Relaxed structures: amorphous SiO2/HfO2 with an oxide layer of 75% Dy and 25% Mg

Each slab has the added oxide between SiO2 below and HfO2 above. Learned potentials melted, quenched and relaxed it. DFT then relaxed only its middle, for up to 12 steps.

A slab (Dy6Hf24Mg2O107Si24), relaxed in r2SCAN:
163
Lattice="10.5 0 0 0 10.5 0 0 0 30" pbc="T T F"
O 4.485 0.013 5.325
O 4.401 7.62 5.388
O 4.502 2.638 5.872
Si 3.951 9.093 5.924
O 2.312 8.982 5.965
O 3.802 5.15 6.067
Si 5.057 1.201 6.322
O 6.688 1.162 6.487
O 2.048 3.235 6.7
Si 3.596 3.694 6.716
Si 4.222 6.594 6.669
O 0.42 6.954 7.102
Si 1.615 8.083 7.175
O 10.227 4.294 7.325
O 8.996 0.065 7.374
O 5.656 6.439 7.411
O 4.698 9.013 7.388
O 8.428 6.353 7.601
O 2.917 7.122 7.584
Si 7.608 0.792 7.803
O 4.47 0.941 7.84
Si 0.862 3.185 7.8
Si 9.959 5.845 7.841
O 0.477 1.61 7.983
O 0.916 9.347 7.976
Si 10.395 0.1 8.237
O 4.059 3.789 8.263
Si 6.963 6.134 8.303
Si 5.059 10.08 8.536
O 6.933 4.547 8.594
O 8.03 2.126 8.675
O 6.671 10.283 8.702
O 1.39 3.783 9.227
O 10.355 6 9.382
Si 7.12 3.198 9.491
Si 2.974 3.897 9.582
O 5.728 2.425 9.746
O 6.965 6.938 9.733
O 10.053 0.033 9.794
O 4.461 9.665 9.962
O 3.276 2.605 10.516
O 3.113 5.175 10.565
Si 10.337 5.563 10.934
Si 4.77 2.434 11.043
O 7.673 3.398 11.021
O 8.347 8.841 11.021
Si 7.697 7.327 11.124
Si 9.402 10.055 11.158
O 10.263 4.063 11.278
O 9.051 6.459 11.468
Si 4.245 10.028 11.536
O 2.66 10.055 11.747
O 4.9 1.018 11.793
O 1.051 6.327 11.768
O 8.659 0.748 11.883
Mg 9.724 2.446 12.025
O 5.273 3.639 12.018
Si 2.599 5.773 12.02
O 0.165 9.477 12.083
O 0.896 1.536 12.485
Si 6.833 3.434 12.479
O 3.554 6.912 12.521
O 6.939 7.31 12.506
Si 1.384 0.024 12.601
O 5.132 9.263 12.614
Dy 6.932 0.025 13.244
O 2.488 4.615 13.235
O 7.552 4.644 13.256
Dy 9.772 7.703 13.324
O 6.93 2.127 13.356
Dy 5.186 7.354 13.834
O 9.632 2.992 13.971
O 1.607 10.407 14.184
Si 8.764 4.313 14.301
O 9.71 5.649 14.28
O 8.702 9.32 14.268
Si 3.284 4.516 14.662
O 4.664 5.3 14.748
Dy 0.94 2.01 14.843
O 0.807 7.671 14.816
O 3.204 2.864 15.049
O 6.381 9.971 15.307
O 3.85 8.199 15.675
O 8.072 4.188 15.762
O 2.445 5.205 15.912
Hf 0.503 6.064 15.886
O 6.341 7.198 15.922
Dy 1.867 9.266 15.996
O 3.777 0.44 16.172
Hf 8.291 9.744 16.214
Si 3.893 2.047 16.378
O 8.476 1.143 16.548
O 0.187 3.833 16.464
O 0.712 0.784 16.645
Mg 4.313 6.387 16.562
O 5.354 2.579 16.735
Hf 5.202 9.331 16.789
Hf 7.306 5.772 16.908
O 9.293 6.417 16.902
Hf 9.076 2.841 17.293
O 9.895 9.041 17.353
O 1.313 6.953 17.559
O 2.964 2.463 17.682
O 5.5 5.285 17.691
O 7.104 9.258 17.76
O 7.677 3.88 18.216
Dy 1.566 4.347 18.202
O 2.293 9.635 18.174
O 4.467 7.741 18.261
O 5.134 0.075 18.437
Hf 0.176 0.097 18.552
Hf 5.809 3.307 18.581
O 7.543 6.623 18.757
Hf 9.649 7.323 18.757
O 10.019 2.086 18.887
Hf 3.337 0.72 19.052
Hf 2.57 7.674 19.146
O 2.994 5.601 19.226
O 10.465 5.63 19.478
Hf 5.694 6.587 19.639
Hf 6.895 10.194 19.684
O 6.613 1.826 19.778
O 0.687 8.485 19.767
O 8.985 10.066 19.757
O 5.209 4.541 20.011
O 1.405 0.708 20.149
O 1.574 3.47 20.066
O 4.041 2.345 20.215
O 6.521 8.362 20.491
O 3.8 10.186 20.625
O 9.151 7.422 20.782
Hf 3.212 4.288 20.935
O 3.484 7.482 20.927
Hf 0.396 2.303 21.226
Hf 5.594 2.227 21.648
Hf 10.398 5.778 21.576
O 6.213 6.099 21.603
Hf 10.233 9.195 21.59
O 6.433 0.161 21.729
O 1.889 5.532 21.874
Hf 2.792 0.44 22.109
O 9.982 3.865 22.155
Hf 7.654 7.484 22.19
O 9.94 0.697 22.251
O 2.04 2.369 22.281
O 7.462 2.572 22.447
O 4.674 3.992 22.383
O 1.506 9.496 22.412
O 0.42 7.406 22.66
Hf 2.511 7.564 22.664
O 8.596 9.163 22.808
O 4.508 1.183 22.933
O 8.718 5.906 22.896
Hf 5.548 9.748 23.346
Hf 8.23 0.821 23.367
Hf 5.315 5.706 23.406
O 3.628 9.297 23.364
O 6.113 7.776 23.516
Hf 8.354 3.948 23.581
O 3.561 6.437 23.908
O 6.7 4.707 24.38
O 6.788 0.129 24.537
O 8.953 2.293 24.486

A slab (Dy6Hf24Mg2O107Si24), relaxed in r2SCAN:
163
Lattice="10.5 0 0 0 10.5 0 0 0 29" pbc="T T F"
O 0.985 2.749 5.279
O 1.237 5.369 5.406
O 4.037 5.784 5.477
O 2.299 7.861 5.631
O 2.121 0.061 5.653
O 10.129 0.573 5.654
O 9.185 4.072 5.862
Si 1.067 1.28 5.988
O 7.373 2.01 6.041
Si 0.334 4.105 5.976
O 6.572 4.59 5.965
Si 2.515 6.272 5.954
O 6.233 7.219 6.025
O 8.583 8.67 5.958
Si 5.492 5.781 6.291
Si 7.741 3.559 6.492
Si 1.964 9.177 6.528
O 6.373 9.893 6.498
Si 9.562 9.841 6.566
Si 7.108 8.425 6.657
Si 7.122 0.737 7.056
O 0.416 9.106 7.078
O 8.574 0.166 7.583
O 1.441 1.63 7.557
O 0.587 4.054 7.577
O 2.531 6.176 7.571
O 5.068 5.57 7.851
O 2.905 9.26 7.854
O 7.752 3.458 8.148
O 3.155 3.699 8.121
O 7.347 8.009 8.217
O 6.284 1.317 8.312
Si 1.657 3.068 8.293
Si 3.575 5.255 8.406
Si 7.311 2.308 9.201
Si 2.079 9.829 9.284
O 0.437 10.296 9.539
O 8.65 1.555 9.737
O 2.954 0.606 9.751
Si 7.704 8.008 9.79
O 1.616 2.794 9.911
O 3.322 5.722 9.889
O 8.389 9.468 10.174
Si 9.472 0.21 10.259
O 8.754 6.86 10.33
O 6.47 2.98 10.406
O 2.292 8.636 10.351
O 6.367 7.862 10.631
Si 2.616 1.806 10.798
O 4.075 2.44 11.245
Si 3.51 5.674 11.464
Si 5.628 2.341 11.636
O 5.041 5.19 11.622
O 9.671 0.517 11.826
Si 8.832 6.209 11.816
Si 2.933 8.621 11.854
O 2.352 4.715 12.048
O 7.753 4.954 11.96
O 10.325 5.652 12.015
Dy 6.214 9.425 12.032
O 4.145 9.618 12.046
O 6.393 1.07 12.149
O 1.951 1.327 12.169
O 3.394 7.095 12.189
Si 6.272 5.024 12.608
Mg 0.701 10.454 12.777
Si 0.969 4.914 12.907
O 1.734 8.882 12.919
O 8.407 7.234 13.014
O 5.903 3.402 13.063
O 0.513 3.439 13.335
Dy 9.142 2.151 13.589
O 6.238 6.003 13.856
O 6.494 8.658 14.023
O 1.363 5.856 14.178
Dy 2.148 2.145 14.299
Si 7.27 7.253 14.252
O 4.432 1.565 14.413
O 3.708 4.048 14.534
Mg 1.6 7.784 14.466
O 8.212 0.49 14.58
O 0.348 0.836 14.551
Si 4.993 3.069 14.565
O 8.557 3.221 15.295
Dy 6.142 0.036 15.401
O 0.226 8.565 15.58
O 7.821 6.982 15.698
O 5.926 3.193 15.822
Hf 2.431 5.152 15.899
Hf 9.545 10.218 15.909
O 1.535 3.385 15.974
O 2.61 7.301 16.148
O 4.692 9.251 16.201
O 7.77 9.462 16.526
Hf 7.805 2.865 17.027
O 9.365 1.278 17.345
O 6.291 1.226 17.431
O 3.755 4.953 17.365
Hf 0.821 7.758 17.405
O 1.234 5.645 17.491
Hf 4.111 8.071 17.537
Hf 7.79 7.766 17.604
O 2.707 1.529 17.667
O 9.526 6.81 17.719
O 5.911 7.039 17.746
Dy 0.665 2.668 17.835
Dy 4.588 2.864 17.875
O 10.104 9.363 17.891
O 9.251 3.869 18.052
O 6.541 3.998 18.193
O 2.262 8.94 18.224
O 4.578 9.51 18.919
Hf 2.777 0.205 19.117
O 7.699 9.332 19.143
Hf 6.178 0.192 19.195
Hf 9.369 0.164 19.196
Hf 2.588 5.299 19.22
Hf 9.826 5.427 19.152
Hf 5.836 5.532 19.187
O 0.781 1.037 19.52
O 0.998 4.045 19.489
O 7.808 6.357 19.549
O 4.258 4.163 19.63
O 4.103 6.777 19.555
O 4.442 1.415 19.653
O 7.844 1.448 19.654
O 0.902 6.779 19.653
O 2.571 0.268 21.288
O 6.08 0.271 21.286
O 9.581 0.271 21.282
O 2.569 5.52 21.29
O 6.078 5.524 21.286
O 9.575 5.524 21.292
O 2.574 2.792 21.488
O 6.076 2.796 21.478
O 9.575 2.798 21.48
O 2.584 8.045 21.485
O 6.083 8.048 21.476
O 9.586 8.046 21.485
Hf 0.822 1.678 21.771
Hf 4.326 1.68 21.773
Hf 7.828 1.68 21.767
Hf 0.832 6.928 21.778
Hf 4.332 6.931 21.771
Hf 7.832 6.931 21.772
Hf 2.574 4.263 22.873
Hf 6.077 4.265 22.867
Hf 9.575 4.264 22.873
Hf 2.584 9.513 22.873
Hf 6.085 9.513 22.868
Hf 9.585 9.516 22.869
O 0.827 0.302 23.243
O 4.329 0.304 23.241
O 7.837 0.304 23.237
O 0.826 5.553 23.25
O 4.325 5.555 23.239
O 7.823 5.556 23.245
O 0.821 3.111 23.3
O 4.329 3.115 23.298
O 7.824 3.114 23.296
O 0.837 8.361 23.305
O 4.339 8.363 23.3
O 7.832 8.364 23.298

A slab (Dy6Hf24Mg2O107Si24), relaxed in r2SCAN:
163
Lattice="10.5 0 0 0 10.5 0 0 0 29" pbc="T T F"
O 5.09 1.649 5.325
O 2.459 2.173 5.341
O 3.092 10.142 5.308
O 7.808 2.2 5.59
O 2.63 7.328 5.615
Si 3.602 1.123 5.811
O 10.441 2.784 5.905
O 6.095 4.151 5.852
Si 6.279 2.517 6.042
O 2.141 4.635 5.999
O 9.418 0.23 6.069
O 0.182 6.115 6.061
Si 1.507 3.139 6.237
Si 3.26 8.761 6.158
Si 9.194 1.832 6.367
Si 1.749 6.162 6.391
O 4.846 8.746 6.382
O 8.343 5.433 6.498
O 9.32 8.074 6.625
Si 6.777 5.261 6.842
O 6.265 6.781 6.797
O 7.219 9.412 6.92
Si 9.443 6.507 6.997
Si 8.832 9.543 7.021
Si 6.088 8.315 7.288
O 3.617 1.126 7.441
O 6.202 2.205 7.641
O 2.619 8.9 7.636
O 1.699 2.822 7.832
O 8.988 1.961 7.991
O 1.749 6.509 7.998
O 6.53 4.688 8.342
Si 3.077 2.262 8.469
O 9.324 9.931 8.52
O 4.138 3.494 8.569
O 9.465 6.393 8.628
Si 5.746 3.326 8.719
Si 2.61 7.685 8.71
O 5.972 8.357 8.92
O 3.969 6.852 9.024
Si 8.576 0.788 9.092
O 7.06 0.461 9.412
O 3.073 1.52 9.893
Si 4.933 7.816 10.005
O 1.847 8.013 10.095
Si 9.3 5.991 10.157
O 6.044 2.917 10.265
O 9.234 1.256 10.509
O 8.858 4.525 10.591
Dy 5.382 0.589 10.714
O 4.396 9.131 10.711
O 8.224 7.027 10.804
O 0.237 6.095 11.015
O 5.639 6.882 11.147
O 1.287 0.292 11.36
Si 2.389 1.495 11.408
Si 1.2 7.386 11.428
Mg 7.3 3.765 11.491
O 1.599 2.854 11.702
Si 7.049 6.814 11.867
Si 8.599 1.191 11.988
O 0.16 8.479 12.013
O 7.109 0.569 12.251
O 3.688 1.028 12.254
Dy 10.444 4.013 12.275
O 2.247 6.867 12.527
Si 0.526 9.985 12.511
O 8.627 2.702 12.559
O 7.035 5.413 12.777
O 9.55 0.163 12.858
O 7.502 7.668 13.222
O 1.4 9.884 13.836
Si 2.771 6.676 14.104
Dy 7.521 9.771 14.102
O 0.804 4.169 14.236
O 3.201 5.1 14.241
Si 7.695 6.216 14.193
O 9.136 5.543 14.272
Dy 3.534 0.292 14.435
O 3.018 2.383 14.507
O 3.908 7.691 14.53
Si 2.345 3.782 14.752
O 5.636 9.949 14.998
O 1.419 6.921 15.057
O 6.917 6.617 15.522
Dy 0.527 8.979 15.734
O 8.931 9.91 15.679
Hf 0.127 5.486 15.904
Mg 5.223 8.19 15.899
O 2.394 10.188 16.132
O 1.936 3.953 16.32
O 9.581 7.221 16.387
O 9.269 4.818 17.37
Dy 7.908 0.038 17.575
Hf 7.936 6.727 17.603
O 4.099 8.408 17.593
O 6.805 8.45 17.554
O 3.928 1.627 17.713
O 6.629 1.841 17.712
O 9.216 1.84 17.682
O 1.134 5.769 17.704
O 6.736 5.063 17.816
O 1.381 8.587 17.831
O 3.805 5.198 17.865
O 1.458 1.618 17.958
Hf 2.797 3.29 18.065
Hf 2.717 10.443 18.059
Hf 7.963 3.358 18.19
Hf 2.81 6.924 18.247
O 9.512 10.183 19.016
O 9.393 6.96 19.119
Hf 10.491 1.588 19.244
Hf 5.354 1.585 19.269
Hf 0.044 5.179 19.296
Hf 5.329 5.152 19.327
Hf 5.501 8.595 19.262
Hf 0.125 8.592 19.399
O 4.251 10.283 19.416
O 4.269 3.358 19.528
O 9.439 3.451 19.611
O 1.497 3.605 19.625
O 4.214 6.932 19.69
O 6.755 6.878 19.677
O 6.74 10.36 19.671
O 6.75 3.38 19.815
O 1.47 6.894 19.845
O 1.446 10.338 19.783
O 5.591 1.647 21.423
O 0.341 1.652 21.411
O 0.336 5.147 21.411
O 5.586 5.141 21.425
O 0.339 8.649 21.413
O 5.588 8.637 21.424
O 2.87 1.646 21.607
O 8.119 1.644 21.616
O 8.113 5.141 21.624
O 2.866 5.15 21.609
O 2.868 8.649 21.609
O 8.116 8.644 21.619
Hf 1.753 3.397 21.89
Hf 7.002 3.392 21.911
Hf 1.752 6.899 21.892
Hf 7.002 6.893 21.911
Hf 1.753 10.398 21.893
Hf 7.005 10.394 21.907
Hf 4.336 1.645 23.003
Hf 9.594 1.645 23.002
Hf 4.335 5.146 23.005
Hf 9.594 5.143 23.003
Hf 4.335 8.645 23.005
Hf 9.592 8.645 23.003
O 0.389 3.398 23.368
O 3.189 3.397 23.419
O 5.632 3.392 23.383
O 8.447 3.392 23.436
O 0.388 6.896 23.369
O 3.189 6.899 23.424
O 5.633 6.89 23.384
O 8.448 6.896 23.433
O 0.387 10.4 23.367
O 3.189 10.396 23.427
O 5.631 10.394 23.374
O 8.446 10.396 23.433

A slab (Dy6Hf24Mg2O107Si24), relaxed in r2SCAN:
163
Lattice="10.5 0 0 0 10.5 0 0 0 29" pbc="T T F"
O 4.387 8.602 5.266
O 2.157 7.042 5.406
O 7.006 9.18 5.431
O 1.742 9.541 5.484
O 4.971 0.527 5.676
O 9.665 8.575 5.693
Si 2.89 8.423 5.841
Si 5.517 9.542 5.982
O 5.868 2.868 6.12
O 2.182 4.626 6.145
O 10.315 5.756 6.085
O 10.125 0.453 6.213
O 7.888 6.806 6.189
O 8.047 4.34 6.29
Si 8.16 8.385 6.264
Si 0.329 9.527 6.303
O 3.144 2.26 6.429
Si 1.388 6 6.383
Si 4.702 1.822 6.587
O 0.4 2.81 6.604
Si 8.85 5.644 6.754
Si 1.938 3.24 6.908
Si 7.188 3.207 7.012
Si 9.874 1.693 7.185
O 8.286 2.009 7.168
O 3.113 8.473 7.458
O 5.635 9.435 7.596
O 0.643 9.047 7.841
O 1.496 6.551 7.914
O 8.072 8.752 7.859
O 4.987 1.571 8.18
O 8.966 5.626 8.378
Si 1.843 8.073 8.382
O 1.97 3.516 8.493
O 6.578 3.609 8.482
O 10.328 1.296 8.67
Si 6.776 9.222 8.723
Si 5.432 2.709 9.276
O 6.981 7.659 9.502
Si 8.13 6.435 9.643
O 4.13 3.465 9.863
O 2.3 7.861 9.91
O 6.77 10.264 9.902
Si 2.509 3.626 9.972
Si 0.448 1.317 10.209
O 4.638 6.476 10.218
O 2.334 5.154 10.523
O 7.086 5.486 10.545
O 4.153 0.025 10.55
Si 3.086 6.575 10.603
O 1.118 10.427 10.572
O 6.046 2.05 10.653
O 1.559 2.508 10.659
O 9.327 6.789 10.692
Si 5.638 0.416 10.938
O 9.632 1.543 11.147
Si 5.874 6.359 11.307
Dy 2.616 9.704 11.839
O 3.087 7.24 12.092
Si 9.616 6.116 12.175
O 6.122 7.661 12.233
O 9.066 4.634 12.28
O 5.959 0.019 12.436
Dy 7.218 3.709 12.443
O 5.487 5.278 12.511
O 0.698 6.172 12.527
Si 9.487 1.037 12.687
Mg 7.377 9.192 12.927
O 9.266 9.964 13.003
O 8.027 1.719 13.115
Si 1.924 6.894 13.265
O 8.851 7.072 13.27
O 3.072 0.489 13.528
O 0.221 1.54 13.598
O 1.595 8.383 13.729
O 2.903 5.932 14.125
Hf 5.006 6.73 14.107
Mg 5.001 10.485 14.225
O 4.432 8.569 14.529
O 7.214 3.375 14.614
Si 7.288 1.558 14.711
O 7.216 10.319 14.655
Hf 1.893 1.505 14.773
Si 8.415 6.74 14.818
O 6.812 6.772 14.827
O 5.681 1.58 15.228
O 2.176 3.412 15.185
Dy 9.38 10.065 15.352
O 8.966 5.406 15.516
O 0.945 0.026 15.736
O 8.925 7.973 15.728
Dy 2.532 9.023 15.666
O 8.52 1.636 15.813
O 4.602 5.908 15.989
Hf 2.789 5.055 16.072
O 3.447 0.636 16.163
O 1.641 6.788 16.216
Hf 8.275 3.685 16.41
Hf 4.877 1.713 17.098
O 3.732 3.332 17.402
O 10.013 3.408 17.355
O 6.651 2.832 17.53
Dy 8.71 7.127 17.816
O 6.816 8.271 17.803
O 3.217 8.434 17.753
O 0.006 8.593 17.79
O 7.721 5.155 17.954
Dy 5.028 7.011 17.958
O 2.815 5.634 18.2
Hf 1.44 7.145 18.187
O 5.088 0.236 18.572
O 10.459 5.919 18.762
O 8.575 0.174 18.897
O 1.62 0.244 19.169
Hf 6.748 3.941 19.244
Hf 10.33 3.972 19.174
Hf 3.523 4.065 19.29
O 5.216 5.319 19.261
Hf 6.908 9.583 19.273
Hf 3.33 9.73 19.327
Hf 10.326 9.823 19.352
O 1.64 3.284 19.727
O 5.062 2.817 19.794
O 8.588 3.183 19.833
O 8.596 8.277 19.799
O 5.053 8.401 19.812
O 1.695 8.261 19.86
O 3.354 4.243 21.44
O 6.856 4.24 21.439
O 10.353 4.243 21.438
O 3.361 9.489 21.435
O 6.855 9.492 21.437
O 10.362 9.494 21.434
O 3.357 1.715 21.625
O 6.852 1.714 21.63
O 10.354 1.717 21.632
O 3.355 6.964 21.636
O 6.859 6.962 21.627
O 10.351 6.966 21.633
Hf 1.605 2.833 21.918
Hf 5.104 2.834 21.92
Hf 8.603 2.832 21.921
Hf 1.604 8.08 21.918
Hf 5.108 8.08 21.919
Hf 8.604 8.082 21.918
Hf 3.357 0.244 23.017
Hf 6.854 0.247 23.021
Hf 10.356 0.245 23.019
Hf 3.352 5.494 23.025
Hf 6.855 5.496 23.022
Hf 10.35 5.495 23.024
O 1.609 1.39 23.442
O 5.102 1.395 23.448
O 8.603 1.395 23.448
O 1.602 4.199 23.394
O 5.101 4.202 23.395
O 8.602 4.202 23.394
O 1.598 6.641 23.448
O 5.107 6.643 23.446
O 1.609 9.449 23.389
O 5.108 9.452 23.392
O 8.609 9.455 23.386
O 8.601 6.647 23.453

A slab (Dy6Hf24Mg2O107Si24), relaxed in r2SCAN:
163
Lattice="10.5 0 0 0 10.5 0 0 0 29" pbc="T T F"
O 1.002 2.716 5.348
O 2.104 0.169 5.41
O 2.278 7.878 5.369
O 9.487 4.816 5.465
O 1.642 5.239 5.476
O 3.65 2.209 5.613
O 10.461 9.365 5.672
Si 0.465 4.179 5.89
Si 2.14 1.703 5.963
Si 1.547 9.244 5.951
O 7.857 9.764 6.018
O 6.905 5.936 6.113
O 4.192 6.049 6.055
Si 2.596 6.413 6.074
O 9.032 7.354 6.056
O 5.622 3.816 6.212
Si 8.516 5.862 6.326
O 6.033 1.217 6.385
Si 9.152 8.893 6.484
Si 4.952 2.414 6.56
Si 5.515 5.344 6.728
Si 6.982 0.121 7.087
O 0.287 3.91 7.48
O 2.01 1.713 7.599
O 2.138 6.531 7.629
O 1.738 9.137 7.555
O 8.753 5.523 7.89
O 6.092 9.52 7.917
O 8.085 0.843 8.07
O 4.447 2.524 8.111
O 9.304 9.105 8.119
O 5.449 5.414 8.363
O 3.814 0.083 8.478
Si 2.284 7.912 8.452
Si 3.244 1.565 8.641
Si 9.769 4.477 8.58
O 3.886 8.082 8.7
Si 4.805 9.402 8.888
Si 8.835 10.28 9.07
O 9.277 3.173 9.402
O 10.053 0.607 9.687
O 0.177 5.293 9.709
Si 6.056 5.89 9.803
O 6.173 7.542 9.761
O 1.42 8.124 9.786
O 2.794 1.754 10.18
O 7.921 9.584 10.205
O 7.516 5.503 10.327
Si 9.649 1.989 10.43
O 5.289 9.725 10.46
Si 6.638 8.764 10.726
O 4.954 5.336 10.921
O 8.312 1.678 11.241
Si 0.868 5.182 11.193
O 2.033 4.036 11.285
Si 1.989 2.442 11.43
Si 1.6 8.031 11.399
O 0.385 2.165 11.463
O 6.023 3.004 11.592
O 1.817 6.432 11.575
O 2.715 9.034 11.938
Dy 8.341 6.335 12.133
Si 5.45 4.433 12.176
O 10.108 4.937 12.215
O 0.127 8.236 12.157
O 6.924 8.267 12.206
Si 7.15 2.04 12.289
Dy 4.092 0.117 12.412
O 6.415 0.674 12.729
O 2.748 1.919 12.745
O 6.676 5.246 12.907
O 7.893 2.814 13.52
O 4.649 4.026 13.55
Si 10.484 7.998 13.797
Mg 9.719 3.865 13.891
O 8.843 7.792 13.968
Dy 7.373 9.585 14.087
O 0.748 6.623 14.176
Mg 2.888 3.317 14.348
O 4.602 10.139 14.41
O 0.541 9.255 14.617
Hf 6.688 4.149 14.738
O 8.462 5.017 14.948
O 0.832 3.818 15.004
O 2.934 1.814 15.694
O 5.943 5.705 15.795
O 6.617 8.632 15.804
O 8.757 10.173 15.754
Hf 1.057 5.791 15.934
Hf 3.831 0.18 16.086
O 6.525 2.716 16.108
O 2.918 4.544 16.088
Dy 7.939 6.884 16.086
O 2.608 7.009 16.503
O 10.054 7.316 16.473
Hf 0.029 9.458 16.531
Hf 4.249 5.812 16.85
O 2.375 9.573 16.793
Dy 1.532 2.778 17.068
Dy 7.125 9.972 17.449
O 0.362 0.908 17.502
O 0.379 4.622 17.601
O 5.046 0.733 17.695
O 4.889 7.683 17.913
Hf 6.679 2.953 18.033
O 5.049 4.301 17.967
O 9.099 9.565 18.179
O 8.042 4.329 18.304
Hf 2.744 8.141 18.293
O 7.596 7.523 18.36
O 0.814 8.116 18.405
O 7.941 1.42 18.483
O 3.137 5.923 18.853
O 3.014 2.638 19.005
Si 6.086 7.65 19.07
Hf 9.761 0.859 19.15
Hf 9.768 4.423 19.199
Hf 9.625 8.025 19.428
O 3.247 9.775 19.359
Hf 4.1 0.983 19.512
Hf 4.01 4.374 19.635
O 6.134 9.225 19.639
O 0.131 2.663 19.687
O 5.566 2.608 19.825
O 5.807 6.243 19.858
O 10.29 6.17 19.884
O 0.025 9.727 20.04
O 2.279 0.9 21.419
O 7.526 0.895 21.407
O 2.282 4.397 21.426
O 7.529 4.402 21.41
O 2.279 7.892 21.419
O 7.527 7.894 21.414
O 4.999 0.888 21.608
O 10.255 0.898 21.609
O 5.005 4.391 21.616
O 10.256 4.395 21.613
O 5.003 7.889 21.614
O 10.254 7.896 21.607
Hf 0.873 2.646 21.908
Hf 6.116 2.64 21.891
Hf 0.873 6.146 21.904
Hf 6.122 6.141 21.902
Hf 0.871 9.645 21.899
Hf 6.117 9.641 21.897
Hf 3.535 0.887 23.004
Hf 8.782 0.895 22.993
Hf 3.538 4.388 23.009
Hf 8.783 4.395 22.996
Hf 3.535 7.887 23.005
Hf 8.786 7.895 22.996
O 2.243 2.64 23.383
O 4.687 2.635 23.427
O 7.491 2.647 23.359
O 9.931 2.644 23.429
O 2.243 6.147 23.381
O 4.687 6.137 23.432
O 7.492 6.146 23.375
O 9.932 6.147 23.423
O 2.243 9.644 23.371
O 4.686 9.637 23.429
O 9.932 9.645 23.422
O 7.491 9.651 23.365

A slab (Dy6Hf24Mg2O107Si24), relaxed in r2SCAN:
163
Lattice="10.5 0 0 0 10.5 0 0 0 29" pbc="T T F"
O 3.56 4.599 5.24
O 1.228 3.155 5.443
O 6.222 5.467 5.495
O 5.62 2.829 5.567
O 1.014 5.761 5.593
O 0.452 0.403 5.838
Si 5.069 4.354 5.887
Si 2.032 4.522 5.892
O 8.871 6.285 5.908
O 6.392 0.08 5.951
O 6.923 8.059 6.016
O 0.21 8.219 6.098
Si 7.275 6.494 6.249
Si 0.953 1.858 6.404
Si 10.4 6.647 6.394
Si 6.131 1.59 6.519
Si 7.186 9.444 6.83
Si 10.399 9.663 6.771
O 8.786 9.761 6.941
O 2.431 1.623 7.014
O 7.603 1.926 7.078
O 10.278 2.245 7.458
O 4.848 4.446 7.494
O 2.263 4.556 7.504
O 5.017 1.381 7.672
O 8.531 4.134 7.834
O 7.056 6.276 7.841
Si 8.781 2.547 7.965
O 0.083 6.417 8.005
Si 3.51 1.493 8.206
O 0.661 9.747 8.216
O 6.623 9.384 8.366
Si 3.548 4.322 8.463
Si 7.683 5.137 8.772
O 3.064 0.186 9.015
O 3.448 2.837 9.11
Si 1.467 0.024 9.406
Si 9.837 6.946 9.383
O 8.634 2.006 9.496
O 8.784 8.234 9.472
O 0.912 1.472 9.711
O 6.725 4.293 9.761
O 3.649 5.265 9.774
O 8.793 5.775 9.787
Si 7.312 8.935 9.767
O 0.653 7.127 10.291
O 6.15 8.049 10.49
O 7.631 10.288 10.637
O 1.267 9.605 10.72
O 3.3 8.036 10.766
Si 8.225 1.268 10.873
Si 1.704 8.105 11.058
Si 6.643 3.822 11.312
Si 4.012 5.047 11.354
Si 4.809 7.945 11.469
O 7.075 2.253 11.596
Dy 0.828 2.412 11.553
O 5.071 3.847 11.614
O 10.168 4.21 11.814
O 4.73 6.368 11.941
O 9.325 1.306 12.066
O 2.627 4.583 12.13
O 7.559 4.73 12.318
O 1.345 7.714 12.589
O 5.029 8.994 12.64
O 1.984 1.133 12.709
Si 9.11 4.652 12.878
O 9.638 6.137 13.506
Mg 8.234 1.825 13.691
Si 0.629 6.856 13.729
Si 2.643 4.503 13.802
O 9.012 3.586 14.146
O 4.145 4.287 14.216
O 1.846 5.894 14.303
O 1.67 3.316 14.357
Hf 2.188 1.1 14.567
Dy 5.026 9.775 14.614
O 2.845 9.721 14.731
O 0.319 7.889 14.937
O 4.094 1.472 15.119
O 7.053 1.455 15.275
O 4.543 7.7 15.327
O 7.328 9.085 15.537
Dy 5.287 3.133 15.616
O 0.504 1.141 15.711
Dy 8.772 7.282 15.686
Dy 10.478 3.461 15.818
Dy 2.339 8.06 15.878
O 6.87 6.166 16.057
Si 5.339 6.652 16.247
O 10.152 5.525 16.366
O 4.36 5.368 16.506
Hf 7.249 0.024 16.801
O 5.237 10.148 17.009
O 2.096 9.807 17.512
O 9.123 10.112 17.521
O 5.1 2.276 17.63
O 9.613 2.392 17.56
Hf 0.348 0.68 17.793
O 2.106 1.904 17.776
O 5.324 7.321 17.783
O 9.019 7.391 17.835
O 1.906 4.653 17.902
O 2.058 7.152 17.898
Hf 3.758 0.671 18.002
Hf 0.101 5.798 18.334
Mg 7.258 6.069 18.29
Hf 3.699 5.705 18.416
O 8.702 4.862 18.586
O 5.763 4.897 18.676
O 7.102 9.723 18.925
Hf 1.997 8.577 19.349
Hf 8.954 8.739 19.286
Hf 5.43 3.149 19.421
Hf 9.114 3.132 19.386
Hf 1.948 3.198 19.377
Hf 5.547 8.53 19.401
O 0.293 9.702 19.362
O 3.837 9.674 19.404
O 0.282 1.799 19.778
O 3.772 1.777 19.815
O 7.269 2.269 19.777
O 0.293 4.349 19.76
O 3.632 4.278 19.771
O 0.261 7.223 19.841
O 3.766 7.16 19.88
O 7.242 7.317 19.867
O 2.002 3.102 21.509
O 5.505 3.105 21.506
O 8.996 3.108 21.51
O 2.018 8.351 21.502
O 5.511 8.354 21.502
O 9.004 8.356 21.508
O 2.007 0.576 21.698
O 5.511 0.579 21.697
O 9.009 0.578 21.7
O 2.01 5.824 21.701
O 5.51 5.826 21.704
O 9.01 5.829 21.711
Hf 0.258 1.692 21.991
Hf 3.759 1.693 21.986
Hf 7.258 1.697 21.989
Hf 0.263 6.939 21.991
Hf 3.762 6.942 21.988
Hf 7.259 6.945 21.994
Hf 2.008 4.355 23.094
Hf 5.507 4.356 23.094
Hf 9.006 4.356 23.098
Hf 2.013 9.604 23.086
Hf 5.511 9.607 23.086
Hf 9.01 9.608 23.091
O 0.26 0.251 23.517
O 3.76 0.255 23.511
O 7.262 0.257 23.514
O 0.252 3.059 23.464
O 3.757 3.062 23.461
O 7.251 3.063 23.466
O 0.262 5.502 23.523
O 3.756 5.505 23.519
O 7.257 5.506 23.523
O 0.267 8.31 23.458
O 3.766 8.312 23.459
O 7.256 8.315 23.466
